Relaxed structures: amorphous Zn74Al18Sn8 oxide

A learned potential made each cell by melting and quenching, and DFT then relaxed it at 0 K.

A cell of the glass, with its volume free (Al8O54Sn4Zn34), relaxed in r2SCAN+rVV10:
100
Lattice="10.7033 0 0 0 10.7033 0 0 0 10.7033" pbc="T T T"
O 4.606 2.805 0.116
Zn 7.616 7.77 0.254
O 6.751 6.064 0.505
Zn 6.451 2.294 0.57
Zn 2.207 6.744 0.636
Zn 3.827 4.345 0.752
O 0.673 10.327 0.928
O 6.623 0.276 1.075
O 9.867 5.437 1.243
Zn 5.013 7.216 1.24
O 3.216 8.457 1.155
O 10.605 2.404 1.482
Zn 7.933 4.61 1.541
Zn 4.588 10.515 1.487
O 2.313 4.989 1.73
Zn 0.608 4.119 1.919
O 8.485 8.276 1.951
Zn 1.613 9.14 2.086
Zn 1.099 0.965 2.278
O 3.251 0.776 2.367
O 7.281 2.886 2.374
O 0.871 7.37 2.389
O 5.582 8.882 2.362
Zn 9.078 2.137 2.609
Sn 7.379 9.863 2.596
O 5.082 6.05 2.831
Sn 9.698 6.779 2.853
O 8.041 5.684 3.149
O 8.919 0.246 3.234
O 4.42 3.291 3.327
Zn 1.849 6.096 3.383
Al 3.278 1.994 3.6
O 1.602 2.529 3.647
O 0.183 5.01 3.846
Al 6.548 6.127 3.833
O 1.139 10.167 3.757
Zn 6.253 3.002 4.027
Al 4.316 4.917 3.958
Zn 5.079 8.705 4.209
O 9.653 7.835 4.549
Zn 10.172 9.699 4.517
O 6.587 10.263 4.526
O 9.552 2.657 4.551
Al 0.46 3.409 4.652
O 2.97 5.556 4.761
O 6.436 7.494 4.908
Zn 8.268 1.044 5.013
O 5.797 4.91 4.98
O 3.638 1.353 5.212
Zn 2.21 10.514 5.278
O 3.857 9.332 5.528
O 6.828 2.222 5.711
Zn 5.1 0.249 5.826
Zn 8.38 3.553 5.934
O 8.145 5.381 5.98
Zn 9.507 6.748 6.096
O 9.186 10.426 6.076
Zn 1.676 5.651 6.185
Zn 7.481 9.412 6.232
O 1.275 3.611 6.255
Sn 6.527 6.323 6.634
O 1.992 7.502 6.557
O 1.347 0.662 6.814
Zn 2.623 2.211 6.822
Al 3.485 8.28 6.905
O 7.912 7.782 7.145
O 0.032 5.93 7.291
O 4.8 7.174 7.259
Zn 10.13 0.83 7.375
O 9.244 2.711 7.424
O 6.182 10.407 7.416
Zn 6.084 1.949 7.533
Zn 10.65 4.032 7.745
O 4.215 2.176 7.949
Zn 1.063 7.55 8.248
O 6.324 5.338 8.387
O 2.997 9.133 8.369
Zn 9.112 8.124 8.584
O 0.026 9.189 8.612
Zn 1.602 10.515 8.592
Zn 4.937 6.639 9.114
O 6.848 1.524 9.297
Zn 8.629 2.422 9.275
O 9.964 1.05 9.354
O 8.839 6.327 9.529
Sn 6.422 10.26 9.514
O 2.13 1.453 9.583
Al 3.848 1.737 9.632
O 0.092 4.027 9.671
Al 7.397 5.296 9.747
O 8.214 9.348 9.922
O 0.886 6.801 10.008
O 5.676 8.392 10.014
O 4.526 0.147 10.139
Zn 3.656 9.029 10.104
Al 10.335 5.628 10.217
Zn 0.541 2.208 10.313
O 7.803 3.733 10.429
Zn 10.051 10.076 10.356
O 3.966 6.089 10.601

A cell of the glass, with its volume free (Al8O54Sn4Zn34), relaxed in r2SCAN+rVV10:
100
Lattice="10.7423 0 0 0 10.7423 0 0 0 10.7423" pbc="T T T"
Zn 5.432 5.296 0.21
O 9.75 9.442 0.429
O 6.649 3.737 0.494
O 6.551 6.899 0.522
O 0.062 1.383 0.611
O 0.89 4.363 0.587
Zn 10.055 3.255 0.813
Zn 8.465 7.84 0.778
O 8.083 1.106 0.903
O 2.921 2.455 0.878
Zn 6.41 10.334 1.114
Al 9.609 0.252 1.248
O 1.779 8.098 1.183
Zn 3.169 9.35 1.205
O 9.733 6.543 1.502
O 5.46 1.279 1.566
Zn 1.579 1.91 2.105
Sn 7.029 2.502 2.149
Zn 5.9 7.687 2.125
O 7.445 8.966 2.069
O 8.821 3.436 2.28
O 2.355 0.112 2.396
Zn 0.515 7.337 2.374
O 4.681 9.291 2.502
Zn 8.914 5.288 2.761
O 9.981 0.061 2.936
Zn 4.253 0.495 2.911
Zn 8.3 9.929 3.407
O 5.968 3.676 3.524
O 4.924 6.692 3.477
Zn 1.102 9.946 3.487
O 7.281 1.027 3.61
O 1 2.526 3.857
O 7.774 6.306 4.006
O 0.633 8.159 4.065
Zn 4.518 8.477 4.24
O 10.105 5.288 4.325
Zn 10.109 1.272 4.522
Sn 6.047 5.447 4.534
O 4.039 1.132 4.693
Zn 5.088 2.681 4.99
Al 6.973 0.402 5.227
Zn 2.107 1.342 5.204
Sn 0.549 4.017 5.262
O 5.909 9.694 5.29
O 0.631 10.686 5.278
O 8.458 10.12 5.376
O 1.971 5.513 5.495
Zn 1.746 7.401 5.518
Al 8.896 5.803 5.561
Zn 10.161 9.024 5.586
O 9.848 2.631 5.847
Zn 7.266 8.335 5.806
O 3.51 8.468 5.906
O 4.667 4.322 6.041
O 7.483 4.708 6.023
O 5.911 6.871 6.144
O 6.546 1.84 6.153
O 8.899 7.463 6.22
Zn 4.308 10.493 6.247
O 2.151 3.131 6.308
Zn 8.138 2.934 6.604
Al 2.952 4.755 6.775
O 2.659 0.422 6.944
O 10.104 5.149 6.942
O 0.663 8.244 6.939
Al 4.547 7.565 7.024
Zn 5.95 5.09 7.319
Zn 1.44 9.858 7.445
O 3.679 6.206 7.612
O 5.267 0.191 7.893
Zn 2.535 1.997 7.925
Zn 10.145 7.023 7.888
Zn 5.578 2.05 7.992
Zn 10.721 3.99 8.367
O 1.956 4.626 8.425
O 5.305 8.228 8.469
O 7.358 2.69 8.608
O 9.474 0.504 8.894
O 0.973 2.398 9.042
O 6.568 5.305 9.043
O 4.013 2.593 9.109
Zn 2.535 6.437 9.202
Al 5.359 9.823 9.191
Zn 6.802 7.241 9.311
O 8.693 7.612 9.252
Zn 8.89 9.478 9.284
O 1.288 10.253 9.365
O 0.715 7.016 9.455
Al 0.286 0.906 9.623
Zn 7.813 1.133 9.668
Al 7.574 4.044 9.748
O 9.32 4.252 9.881
O 6.964 10.057 9.907
Sn 2.483 3.787 10.246
Zn 0.768 8.735 10.429
O 4.298 10.154 10.548
O 3.604 5.429 10.557
Zn 10.533 5.808 10.627
Zn 4.192 1.348 10.734

A cell of the glass, with its volume free (Al8O51Sn3Zn33), relaxed in r2SCAN+rVV10:
95
Lattice="10.5357 0 0 0 10.5357 0 0 0 10.5357" pbc="T T T"
Zn 2.782 2.924 0.041
Zn 3.131 7.921 0.01
O 0.734 1.826 0.115
Al 6.679 2.491 0.066
Zn 5.257 5.255 0.075
Zn 9.688 8.416 0.34
O 8.28 1.782 0.354
Zn 4.368 0.162 0.505
O 6.888 4.195 0.532
O 3.728 6.241 0.699
O 2.28 9.52 0.696
O 5.445 1.724 0.99
Sn 6.33 8.214 0.989
O 0.564 7.145 1.263
Sn 9.836 1.291 1.553
Zn 8.581 4.236 1.638
O 8.225 8.317 1.553
O 2.697 3.56 1.815
O 5.6 9.804 2.085
Zn 1.415 8.928 2.368
O 9.889 3.037 2.52
O 5.713 7.059 2.524
Zn 6.308 1.043 2.604
Zn 3.771 6.14 2.561
O 0.419 0.084 2.704
Zn 10.421 6.474 2.908
O 8.244 0.661 2.964
Zn 1.176 3.58 2.966
Zn 8.809 9.31 3.11
O 8.649 5.479 3.203
Zn 3.82 3.041 3.25
Zn 4.731 8.698 3.319
O 2.818 8.014 3.352
Zn 7.132 6.696 3.758
O 10.367 8.183 3.831
O 5.235 1.985 3.864
O 3.719 5 4.038
Zn 1.297 0.82 4.238
O 0.585 5.091 4.189
O 2.126 2.515 4.407
Al 9.417 4.839 4.718
O 7.881 8.469 4.683
Zn 8.34 0.931 4.875
Al 2.873 8.522 5.108
Zn 2.208 5.598 5.23
O 4.63 8.587 5.176
O 6.534 5.778 5.318
Al 9.484 7.933 5.334
O 2.136 10.076 5.428
Zn 4.941 4.816 5.546
O 10.148 0.942 5.594
O 8.987 3.416 5.631
Zn 5.301 1.617 5.679
O 9.159 6.248 5.811
Zn 6.302 9.068 5.922
O 6.914 0.505 6.057
O 2.058 7.327 6.077
Zn 2.481 2.868 6.275
Al 10.021 2.378 6.599
O 5.823 3.38 6.605
O 3.247 4.672 6.664
Al 7.55 6.141 6.66
Zn 0.688 10.322 6.713
O 10.076 8.686 6.816
O 3.903 1.782 7.143
O 7.133 7.736 7.259
O 0.938 2.801 7.387
Zn 7.597 3.253 7.379
Zn 1.277 7.996 7.702
O 5.035 9.704 7.657
Zn 6.505 0.376 8.035
O 7.719 5.047 7.971
Zn 3.421 0.114 8.051
O 9.069 2.103 8.087
Al 4.902 2.953 8.064
Zn 8.724 8.449 8.193
O 1.56 9.972 8.42
Zn 2.925 5.206 8.456
Zn 5.859 8.262 8.674
O 6.282 2.139 8.888
O 2.063 6.94 9.097
O 7.639 9.731 9.132
Zn 0.096 3.072 9.249
O 4.322 4.041 9.307
Zn 8.875 0.647 9.371
O 9.672 7.159 9.358
O 1.589 4.343 9.618
Zn 8.054 5.624 9.736
O 3.09 1.091 9.853
Al 1.469 0.179 10.137
O 6.534 6.828 10.053
Sn 0.599 5.958 10.187
O 4.87 8.897 10.282
O 9.61 4.657 10.489
O 10.189 10.209 10.529

A cell of the glass, with its volume free (Al8O54Sn4Zn34), relaxed in r2SCAN+rVV10:
100
Lattice="10.6791 0 0 0 10.6791 0 0 0 10.6791" pbc="T T T"
O 10.124 0.553 0.211
Al 8.831 1.71 0.233
O 5.095 2.275 0.244
Zn 1.249 1.696 0.415
O 1.401 3.632 0.476
Zn 5.26 8.696 0.527
O 3.925 10.008 0.643
O 6.836 10.062 0.665
O 7.686 7.115 0.828
O 4.322 4.514 1.04
Zn 9.226 5.984 0.963
Zn 3.262 6.127 0.976
Zn 6.268 5.657 1.081
O 4.926 7.073 1.579
O 0.955 8.476 1.632
O 8.094 1.831 1.834
O 1.617 0.633 1.939
Zn 2.619 9.644 1.946
Zn 10.493 10.109 1.883
Sn 4.8 2.753 2.188
Al 1.744 4.021 2.167
O 9.052 4.731 2.314
O 1.993 5.72 2.362
O 6.378 4.041 2.518
Sn 7.147 0.039 2.598
Al 8.029 3.375 2.702
Zn 7.717 7.721 2.739
O 8.765 9.376 2.689
O 5.326 0.972 2.899
O 2.991 2.955 2.929
O 0.486 3.176 3.053
Zn 1.582 7.402 3.178
Al 4.794 7.708 3.233
O 6.041 8.994 3.184
O 3.275 8.546 3.436
Sn 1.484 1.503 3.749
O 0.022 0.055 3.976
Zn 9.995 4.405 4.044
O 7.575 6.586 4.238
Zn 9.938 8.949 4.346
Zn 4.485 10.209 4.304
O 7.57 0.79 4.432
O 8.313 3.393 4.43
Zn 6.377 5.065 4.376
O 4.888 6.514 4.513
O 0.37 7.397 4.627
O 2.925 0.476 4.737
O 5.761 3.56 5.421
O 0.816 2.158 5.549
Zn 6.596 7.45 5.681
Zn 7.162 10.116 5.713
Zn 10.157 0.569 5.823
O 10.456 4.851 5.814
O 5.52 9.144 5.809
Sn 7.342 2.381 5.869
Zn 3.758 6.862 6.029
O 8.926 9.359 5.985
Al 0.511 6.418 6.073
Zn 1.602 3.776 6.263
Zn 2.189 0.913 6.477
O 2.15 5.763 6.512
O 3.146 2.663 6.709
O 9.086 1.767 6.921
Zn 4.555 4 6.851
O 6.563 0.87 6.995
O 0.771 10.449 7.149
Zn 9.764 3.632 7.207
O 5.015 5.891 7.337
O 7.704 7.212 7.3
O 3.386 8.304 7.311
O 7.78 3.975 7.422
O 10.632 7.464 7.36
Al 9.074 8.288 7.391
Zn 1.532 8.682 7.564
Zn 4.932 9.662 7.577
Zn 6.849 5.655 7.962
Zn 8.092 0.482 8.156
O 0.658 4.086 8.377
Zn 2.319 5.199 8.51
Zn 3.273 2.038 8.571
O 4.39 0.374 8.747
Zn 4.335 7.198 8.738
O 8.852 9.424 8.775
O 3.831 3.893 8.856
Zn 0.146 10.572 9.085
Zn 7.668 3.382 9.244
O 5.75 8.404 9.296
O 1.779 1.163 9.375
O 1.343 9.058 9.494
O 7.544 1.492 9.717
O 2.825 6.544 9.826
Zn 2.881 10.194 9.751
O 6.411 4.766 9.898
Al 0.162 4.248 10.06
Zn 7.613 8.619 10.093
Zn 5.689 0.577 10.224
Al 4.891 3.876 10.199
O 9.363 3.313 10.326
O 10.595 5.964 10.394
Zn 1.05 7.521 10.548

A cell of the glass, with its volume free (Al8O54Sn4Zn34), relaxed in r2SCAN+rVV10:
100
Lattice="10.753 0 0 0 10.753 0 0 0 10.753" pbc="T T T"
O 7.888 5.101 0.13
Zn 8.369 7.037 0.138
Sn 2.281 0.086 0.427
O 9.699 8.337 0.687
O 1.326 9.184 0.66
O 0.612 1.444 0.775
Zn 7.309 1.335 1.02
Zn 9.374 4.318 1.097
O 0.529 4.586 1.178
O 4.695 5.752 1.217
Zn 4.332 2.581 1.549
Zn 6.55 5.128 1.499
O 8.56 10.585 1.544
O 8.743 2.547 1.613
Zn 1.499 3.038 1.747
O 5.65 9.326 1.876
Al 0.114 8.579 2.008
O 3.113 0.775 2.132
O 5.784 1.544 2.148
O 7.309 7.079 2.054
Zn 5.307 7.443 2.205
Sn 9.945 1.024 2.408
O 1.229 7.301 2.498
Zn 7.777 9.102 2.5
O 3.139 3.491 2.753
Sn 4.875 0.011 3.038
O 9.344 5.1 3.029
Zn 0.526 5.576 2.952
O 0.345 10.143 3.004
Zn 3.644 5.244 3.126
O 6.547 4.28 3.164
O 0.481 2.278 3.345
Al 8.48 6.582 3.304
O 9.5 8.039 3.334
Zn 8.266 3.212 3.521
O 4.198 6.943 3.748
Zn 2.488 7.983 3.734
Zn 1.963 0.238 3.768
O 3.495 9.648 4.039
O 8.852 1.314 4.129
O 7.067 9.385 4.326
O 1.789 5.12 4.399
Zn 2.051 3.261 4.456
O 7.407 6.46 4.721
Al 6.625 4.826 4.835
Zn 10.318 8.877 4.925
O 5.32 0.663 4.952
Zn 7.357 0.448 5.06
O 2.201 1.542 5.174
Zn 0.074 1.493 5.281
O 7.71 3.607 5.418
O 1.369 8.121 5.365
Al 7.276 8.062 5.484
O 5.138 4.936 5.672
Zn 4.499 6.754 5.699
Zn 4.702 9.602 5.72
Zn 1.484 6.262 5.939
O 0.059 10.452 6.075
Zn 3.812 1.426 6.238
O 8.85 8.299 6.217
O 5.756 8.129 6.391
O 10.175 2.72 6.557
Al 8.434 2.687 6.673
Zn 1.632 9.494 6.772
O 7.96 0.945 6.869
O 10.589 5.828 6.855
O 3.418 10.347 6.937
O 3.148 6.269 7.055
Zn 4.46 4.558 7.417
O 3.744 2.817 7.495
Zn 9.514 10.548 7.508
Zn 10.749 4.126 7.646
Sn 9.412 7.141 7.81
O 7.598 6.36 7.941
O 7.986 3.266 8.276
Zn 6.179 7.512 8.53
O 1.827 8.46 8.492
Al 3 7.135 8.593
O 9.678 8.972 8.66
Zn 3.599 9.798 8.717
Zn 7.682 1.503 8.893
O 4.444 8.033 9.024
Zn 2.87 2.543 9.104
Zn 7.178 4.782 9.05
O 5.244 5.111 9.136
O 0.713 3.367 9.25
O 9.597 0.842 9.295
O 1.813 0.879 9.347
O 10.226 6.451 9.569
Al 0.268 1.71 9.736
O 2.641 5.91 9.81
Zn 0.388 8.316 9.9
O 6.933 0.391 10.149
O 7.146 8.369 10.061
Zn 0.866 5.221 10.152
Zn 8.654 9.811 10.293
O 4.071 10.544 10.392
Al 4.062 5.071 10.451
Zn 5.748 9.598 10.621
O 3.556 3.373 10.73

A cell of the glass, with its volume free (Al10O56Sn3Zn35), relaxed in r2SCAN+rVV10:
104
Lattice="10.8032 0 0 0 10.8032 0 0 0 10.8032" pbc="T T T"
Al 0.53 0.67 0.205
Zn 3.133 5.697 0.219
O 9.265 6.529 0.178
O 2.228 10.691 0.202
O 7.414 3.871 0.315
O 1.756 4.372 0.48
Sn 1.716 8.68 0.538
Zn 5 7.67 0.625
Al 8.908 4.797 0.717
O 6.333 0.7 0.998
O 4.26 2.972 0.964
Zn 6.298 5.249 1.064
O 7.874 8.999 1.154
O 4.588 5.906 1.545
O 0.317 9.957 1.521
Zn 9.183 10.356 1.507
O 1.028 1.688 1.627
O 0.692 7.362 1.711
Al 6.477 9.93 1.772
Zn 0.82 5.447 1.923
Zn 2.552 3.05 1.972
Zn 8.883 7.43 2.029
O 5.091 8.944 1.966
O 9.963 4.39 2.147
Zn 5.1 1.726 2.222
O 7.849 5.788 2.181
Al 1.958 0.185 2.3
O 2.446 9.192 2.429
Zn 10.365 2.569 2.595
O 9.131 1.044 2.681
O 3.302 1.159 2.982
O 2.165 4.653 3.098
Al 0.681 8.784 3.085
Zn 4.198 5.164 3.214
O 6.91 10.256 3.443
O 6.629 2.311 3.489
O 9.673 8.543 3.46
Zn 4.033 8.597 3.54
Al 7.729 0.991 3.707
Zn 8.7 4.882 3.692
O 0.997 10.547 3.938
O 1.256 7.637 4.338
O 4.466 3.684 4.361
O 4.068 6.783 4.424
O 10.319 2.63 4.534
Zn 2.15 5.967 4.518
Zn 10.326 0.72 4.645
Zn 8.081 9.268 4.602
Zn 2.722 0.556 4.838
Al 6.114 3.341 4.804
O 7.188 4.748 5.03
Zn 10.23 7.495 5.164
O 3.59 9.639 5.223
O 8.482 0.431 5.252
O 9.762 5.498 5.296
Zn 0.212 3.811 5.75
O 8.356 7.842 5.842
Zn 3.221 3.421 5.856
Zn 2.291 8.365 5.909
O 1.818 4.915 6.121
Zn 4.864 6.462 6.131
O 2.222 1.803 6.188
O 6.188 2.359 6.274
Sn 8.101 5.822 6.554
Zn 7.38 0.915 6.822
O 0.587 7.936 6.768
Zn 4.507 10.073 6.908
O 6.335 10.116 6.93
O 4.611 4.472 6.986
Zn 0.478 6.006 7.166
O 6.415 6.822 7.277
O 3.389 7.252 7.256
Zn 0.712 1.453 7.351
Zn 7.328 8.605 7.401
O 10.261 0.051 7.632
O 10.696 3.286 7.672
Al 5.865 3.372 7.651
O 7.319 4.393 7.956
Zn 3.154 5.406 7.999
O 9.474 6.21 7.985
Zn 10.481 8.975 8.014
O 3.125 10.169 8.185
Zn 8.901 3.382 8.636
O 8.038 1.532 8.655
Zn 2.713 8.345 8.682
O 8.569 9.22 8.837
O 1.372 5.52 8.894
Al 9.103 0.172 8.973
Zn 6.08 5.825 8.954
O 2.879 2.861 9.098
Zn 2.752 0.874 9.24
O 5.543 2.547 9.161
O 0.815 1.564 9.508
Sn 0.967 3.604 9.531
O 4.388 5.053 9.628
O 0.79 8.342 9.563
Zn 10.605 6.558 9.651
Al 4.268 3.324 10.062
O 9.9 3.972 10.213
Zn 8.055 7.978 10.248
O 6.45 6.949 10.416
Zn 6.944 2.027 10.502
O 3.23 7.643 10.52
O 9.642 0.373 10.603
